Relaxed structures: C2/m As2Te3(100) on R3m ZrCl2(0001)

3 cells of As2Te3(100) on 12 of ZrCl2(0001), with [001] along [2-1-10]; the film is strained by +1.4% and −2.7% in the plane and +0.8% along its normal. The learned potential PET-MAD placed the film on the substrate, for up to three pairs of terminations. DFT then relaxed up to 6 Å on each side of the interface, with the rest of the substrate held and the rest of the film rigid, and the same atoms of each slab alone.

The interface (48 As, 96 Cl, 72 Te and 48 Zr atoms), relaxed in r2SCAN+rVV10:
264
Lattice="-5.0833 -8.8046 0 10.1667 -5.8697 0 0 0 69.12" pbc="T T F"
Cl 1.695 -10.763 7.262
Cl 5.084 -10.763 7.262
Cl -3.388 -7.828 7.262
Cl 0 -7.828 7.262
Cl 3.389 -7.828 7.262
Cl 6.778 -7.828 7.262
Cl -1.694 -4.893 7.262
Cl 1.695 -4.893 7.262
Cl 5.084 -4.893 7.262
Cl 8.473 -4.893 7.262
Cl 0 -1.958 7.262
Cl 3.389 -1.958 7.262
Zr 3.388 -11.739 8.979
Zr -1.695 -8.805 8.979
Zr 1.694 -8.805 8.979
Zr 5.083 -8.805 8.979
Zr -3.389 -5.87 8.979
Zr -0.001 -5.87 8.979
Zr 3.388 -5.87 8.979
Zr 6.777 -5.87 8.979
Zr -1.695 -2.935 8.979
Zr 1.694 -2.935 8.979
Zr 5.083 -2.935 8.979
Zr -0.001 0 8.979
Cl 1.695 -10.762 10.692
Cl 5.084 -10.762 10.692
Cl -3.389 -7.827 10.692
Cl 0 -7.827 10.692
Cl 3.389 -7.827 10.692
Cl 6.778 -7.827 10.692
Cl -1.694 -4.892 10.692
Cl 1.695 -4.892 10.692
Cl 5.083 -4.892 10.692
Cl 8.472 -4.892 10.692
Cl 0 -1.957 10.692
Cl 3.389 -1.957 10.692
Cl 3.389 -11.739 13.716
Cl -1.694 -8.805 13.716
Cl 1.694 -8.805 13.716
Cl 5.083 -8.805 13.716
Cl -3.389 -5.87 13.716
Cl 0 -5.87 13.716
Cl 3.389 -5.87 13.716
Cl 6.778 -5.87 13.716
Cl -1.694 -2.935 13.716
Cl 1.694 -2.935 13.716
Cl 5.083 -2.935 13.716
Cl 0 0 13.716
Zr 5.083 -12.718 15.43
Zr 0 -9.783 15.43
Zr 3.389 -9.783 15.43
Zr 6.778 -9.783 15.43
Zr -1.694 -6.848 15.43
Zr 1.694 -6.848 15.43
Zr 5.083 -6.848 15.43
Zr 8.472 -6.848 15.43
Zr 0 -3.913 15.43
Zr 3.389 -3.913 15.43
Zr 6.778 -3.913 15.43
Zr 1.694 -0.978 15.43
Cl 3.389 -11.739 17.144
Cl -1.694 -8.805 17.144
Cl 1.694 -8.805 17.144
Cl 5.083 -8.805 17.144
Cl -3.389 -5.87 17.144
Cl 0 -5.87 17.144
Cl 3.389 -5.87 17.144
Cl 6.778 -5.87 17.144
Cl -1.694 -2.935 17.144
Cl 1.694 -2.935 17.144
Cl 5.083 -2.935 17.144
Cl 0 0 17.144
Cl 5.083 -12.718 20.191
Cl 0 -9.783 20.191
Cl 3.389 -9.783 20.191
Cl 6.778 -9.783 20.191
Cl -1.694 -6.848 20.191
Cl 1.694 -6.848 20.191
Cl 5.083 -6.848 20.191
Cl 8.472 -6.848 20.191
Cl 0 -3.913 20.191
Cl 3.389 -3.913 20.191
Cl 6.778 -3.913 20.191
Cl 1.694 -0.978 20.191
Zr 1.694 -10.761 21.904
Zr 5.083 -10.761 21.904
Zr -3.389 -7.826 21.904
Zr 0 -7.826 21.904
Zr 3.389 -7.826 21.904
Zr 6.778 -7.826 21.904
Zr -1.694 -4.891 21.904
Zr 1.694 -4.891 21.904
Zr 5.083 -4.891 21.904
Zr 8.472 -4.891 21.904
Zr 0 -1.957 21.904
Zr 3.389 -1.957 21.904
Cl 5.083 -12.718 23.619
Cl 0 -9.783 23.619
Cl 3.389 -9.783 23.619
Cl 6.778 -9.783 23.619
Cl -1.694 -6.848 23.619
Cl 1.694 -6.848 23.619
Cl 5.083 -6.848 23.619
Cl 8.472 -6.848 23.619
Cl 0 -3.913 23.619
Cl 3.389 -3.913 23.619
Cl 6.778 -3.913 23.619
Cl 1.694 -0.978 23.619
Cl 3.383 -7.826 26.636
Cl 6.784 -7.822 26.636
Cl 1.69 -4.881 26.65
Cl 5.086 -4.875 26.637
Cl 3.402 -13.685 26.652
Cl 1.696 -10.756 26.654
Cl 5.088 -10.767 26.652
Cl -1.696 -10.747 26.662
Cl -3.385 -7.821 26.669
Cl -0.007 -7.821 26.661
Cl -1.693 -4.89 26.66
Cl 0.006 -1.946 26.659
Zr 5.081 -8.803 28.343
Zr 3.396 -5.866 28.345
Zr 6.78 -5.856 28.344
Zr 5.086 -14.667 28.378
Zr 0.002 -11.729 28.366
Zr 3.391 -11.732 28.371
Zr 6.779 -11.734 28.378
Zr -1.694 -8.797 28.385
Zr 1.692 -8.8 28.363
Zr 0.002 -5.865 28.372
Zr -1.692 -2.928 28.362
Zr 1.697 -2.927 28.372
Cl 6.762 -7.808 30.028
Cl 1.696 -10.753 30.087
Cl 5.084 -10.744 30.088
Cl -3.39 -7.818 30.102
Cl 0.009 -7.816 30.097
Cl 3.394 -7.826 30.054
Cl -1.694 -4.878 30.092
Cl 1.719 -4.897 30.058
Cl 5.09 -4.887 30.06
Cl 8.464 -4.888 30.087
Cl -0.005 -1.954 30.092
Cl 3.391 -1.958 30.097
Te 7.316 -8.378 33.428
Te 3.907 -6.399 33.39
Te 0.506 -4.429 33.401
As 6.319 -6.143 34.572
As 2.927 -4.182 34.568
As -0.454 -2.227 34.61
Te 3.973 -10.215 34.735
Te 0.576 -8.255 34.734
Te -2.81 -6.296 34.735
As 6.49 -9.761 35.892
As 3.099 -7.804 35.872
As -0.291 -5.845 35.88
Te 4.096 -13.904 36.116
Te 0.709 -11.949 36.112
Te -2.682 -9.99 36.116
Te 5.743 -7.132 36.932
Te 2.356 -5.176 36.927
Te -1.035 -3.229 36.961
As 3.334 -11.317 37.185
As -0.058 -9.361 37.182
As -3.449 -7.404 37.184
Te 5.853 -10.859 38.331
Te 2.471 -8.892 38.311
Te -0.92 -6.941 38.316
As 5.186 -4.194 38.446
As 1.796 -2.24 38.45
As 8.574 -6.153 38.451
Te 2.51 -12.744 39.673
Te -0.879 -10.787 39.673
Te -4.268 -8.83 39.673
Te 5.395 -7.704 40.641
Te 2.006 -5.747 40.641
Te -1.383 -3.791 40.641
As 7.79 -7.498 41.887
As 4.401 -5.541 41.887
As 1.012 -3.584 41.887
Te 5.384 -11.658 42.063
Te 1.995 -9.702 42.063
Te -1.394 -7.745 42.063
As 4.546 -9.212 43.168
As 1.157 -7.256 43.168
As -2.232 -5.299 43.168
Te 7.196 -4.62 43.452
Te 3.807 -2.663 43.452
Te 0.418 -0.707 43.452
Te 7.18 -8.542 44.233
Te 3.791 -6.585 44.233
Te 0.402 -4.629 44.233
As 4.751 -12.754 44.502
As 1.362 -10.798 44.502
As -2.027 -8.841 44.502
Te 3.908 -10.3 45.605
Te 0.519 -8.344 45.605
Te -2.869 -6.387 45.605
As 6.588 -5.654 45.793
As 3.199 -3.698 45.793
As -0.19 -1.741 45.793
Te 8.987 -5.437 47.033
Te 5.598 -3.481 47.033
Te 2.209 -1.524 47.033
Te 6.789 -9.202 48.001
Te 3.4 -7.246 48.001
Te 0.011 -5.289 48.001
As 5.795 -7.039 49.246
As 2.407 -5.083 49.246
As -0.982 -3.126 49.246
Te 3.389 -11.2 49.423
Te 0 -9.243 49.423
Te -3.389 -7.287 49.423
As 5.94 -10.711 50.527
As 2.551 -8.754 50.527
As -0.838 -6.798 50.527
Te 8.59 -6.118 50.811
Te 5.201 -4.162 50.811
Te 1.812 -2.205 50.811
Te 5.186 -8.084 51.593
Te 1.797 -6.127 51.593
Te -1.592 -4.17 51.593
As 2.756 -12.296 51.862
As -0.633 -10.34 51.862
As -4.022 -8.383 51.862
Te 5.302 -11.799 52.965
Te 1.914 -9.842 52.965
Te -1.475 -7.886 52.965
As 7.982 -7.152 53.152
As 4.593 -5.196 53.152
As 1.204 -3.239 53.152
Te 6.992 -4.979 54.392
Te 3.604 -3.022 54.392
Te 0.215 -1.066 54.392
Te 4.794 -8.744 55.36
Te 1.405 -6.787 55.36
Te -1.983 -4.831 55.36
As 7.19 -8.538 56.606
As 3.801 -6.581 56.606
As 0.412 -4.625 56.606
Te 4.791 -12.67 56.764
Te 1.402 -10.714 56.764
Te -1.987 -8.757 56.764
As 3.954 -10.214 57.894
As 0.565 -8.257 57.894
As -2.824 -6.301 57.894
Te 6.625 -5.584 58.236
Te 3.236 -3.628 58.236
Te -0.153 -1.671 58.236
Te 6.582 -9.579 58.942
Te 3.193 -7.623 58.942
Te -0.196 -5.666 58.942
As 4.198 -13.705 59.224
As 0.809 -11.748 59.224
As -2.579 -9.792 59.224
Te 3.36 -11.245 60.349
Te -0.029 -9.289 60.349
Te -3.418 -7.332 60.349
As 6.078 -6.544 60.616
As 2.689 -4.587 60.616
As -0.7 -2.631 60.616
Te 8.479 -6.293 61.812
Te 5.091 -4.337 61.812
Te 1.702 -2.38 61.812

The strained slab of C2/m As2Te3(100) alone (48 As and 72 Te atoms), relaxed in r2SCAN+rVV10:
120
Lattice="-5.0833 -8.8046 0 10.1667 -5.8697 0 0 0 43.2" pbc="T T F"
Te 7.29 -8.38 7.388
Te 3.901 -6.423 7.388
Te 0.512 -4.466 7.388
As 6.305 -6.171 8.573
As 2.916 -4.215 8.573
As -0.473 -2.258 8.573
Te 3.954 -10.244 8.796
Te 0.565 -8.287 8.796
Te -2.824 -6.33 8.796
As 6.482 -9.777 9.917
As 3.094 -7.82 9.917
As -0.295 -5.864 9.917
Te 4.094 -13.913 10.185
Te 0.706 -11.956 10.185
Te -2.683 -9.999 10.185
Te 5.743 -7.143 10.942
Te 2.354 -5.186 10.942
Te -1.034 -3.23 10.942
As 3.329 -11.327 11.239
As -0.06 -9.37 11.239
As -3.449 -7.414 11.239
Te 5.867 -10.842 12.357
Te 2.478 -8.886 12.357
Te -0.911 -6.929 12.357
As 8.575 -6.153 12.522
As 5.186 -4.197 12.522
As 1.797 -2.24 12.522
Te 2.508 -12.749 13.752
Te -0.881 -10.793 13.752
Te -4.27 -8.836 13.752
Te 5.393 -7.71 14.72
Te 2.004 -5.753 14.72
Te -1.385 -3.797 14.72
As 7.788 -7.503 15.966
As 4.399 -5.547 15.966
As 1.011 -3.59 15.966
Te 5.382 -11.664 16.142
Te 1.993 -9.708 16.142
Te -1.396 -7.751 16.142
As 4.544 -9.218 17.247
As 1.155 -7.262 17.247
As -2.234 -5.305 17.247
Te 7.194 -4.626 17.53
Te 3.805 -2.669 17.53
Te 0.416 -0.712 17.53
Te 7.178 -8.548 18.312
Te 3.789 -6.591 18.312
Te 0.401 -4.635 18.312
As 4.749 -12.76 18.581
As 1.36 -10.804 18.581
As -2.029 -8.847 18.581
Te 3.906 -10.306 19.684
Te 0.517 -8.35 19.684
Te -2.871 -6.393 19.684
As 6.586 -5.66 19.871
As 3.197 -3.703 19.871
As -0.192 -1.747 19.871
Te 8.985 -5.443 21.112
Te 5.596 -3.487 21.112
Te 2.208 -1.53 21.112
Te 6.787 -9.208 22.08
Te 3.398 -7.252 22.08
Te 0.009 -5.295 22.08
As 5.794 -7.045 23.325
As 2.405 -5.089 23.325
As -0.984 -3.132 23.325
Te 3.387 -11.206 23.502
Te -0.002 -9.249 23.502
Te -3.39 -7.293 23.502
As 5.938 -10.716 24.606
As 2.549 -8.76 24.606
As -0.84 -6.803 24.606
Te 8.588 -6.124 24.89
Te 5.199 -4.167 24.89
Te 1.81 -2.211 24.89
Te 5.184 -8.089 25.671
Te 1.795 -6.133 25.671
Te -1.594 -4.176 25.671
As 2.754 -12.302 25.941
As -0.635 -10.345 25.941
As -4.024 -8.389 25.941
Te 5.301 -11.805 27.044
Te 1.912 -9.848 27.044
Te -1.477 -7.891 27.044
As 7.98 -7.158 27.231
As 4.591 -5.202 27.231
As 1.202 -3.245 27.231
Te 6.991 -4.985 28.471
Te 3.602 -3.028 28.471
Te 0.213 -1.072 28.471
Te 4.792 -8.75 29.439
Te 1.404 -6.793 29.439
Te -1.985 -4.837 29.439
As 7.188 -8.543 30.685
As 3.799 -6.587 30.685
As 0.41 -4.63 30.685
Te 4.789 -12.676 30.842
Te 1.4 -10.719 30.842
Te -1.988 -8.763 30.842
As 3.952 -10.22 31.973
As 0.563 -8.263 31.973
As -2.826 -6.306 31.973
Te 6.623 -5.59 32.315
Te 3.234 -3.633 32.315
Te -0.155 -1.677 32.315
Te 6.58 -9.585 33.021
Te 3.191 -7.628 33.021
Te -0.198 -5.672 33.021
As 4.197 -13.711 33.303
As 0.808 -11.754 33.303
As -2.581 -9.798 33.303
Te 3.358 -11.251 34.428
Te -0.031 -9.294 34.428
Te -3.42 -7.338 34.428
As 6.076 -6.55 34.694
As 2.687 -4.593 34.694
As -0.702 -2.637 34.694
Te 8.478 -6.299 35.891
Te 5.089 -4.343 35.891
Te 1.7 -2.386 35.891
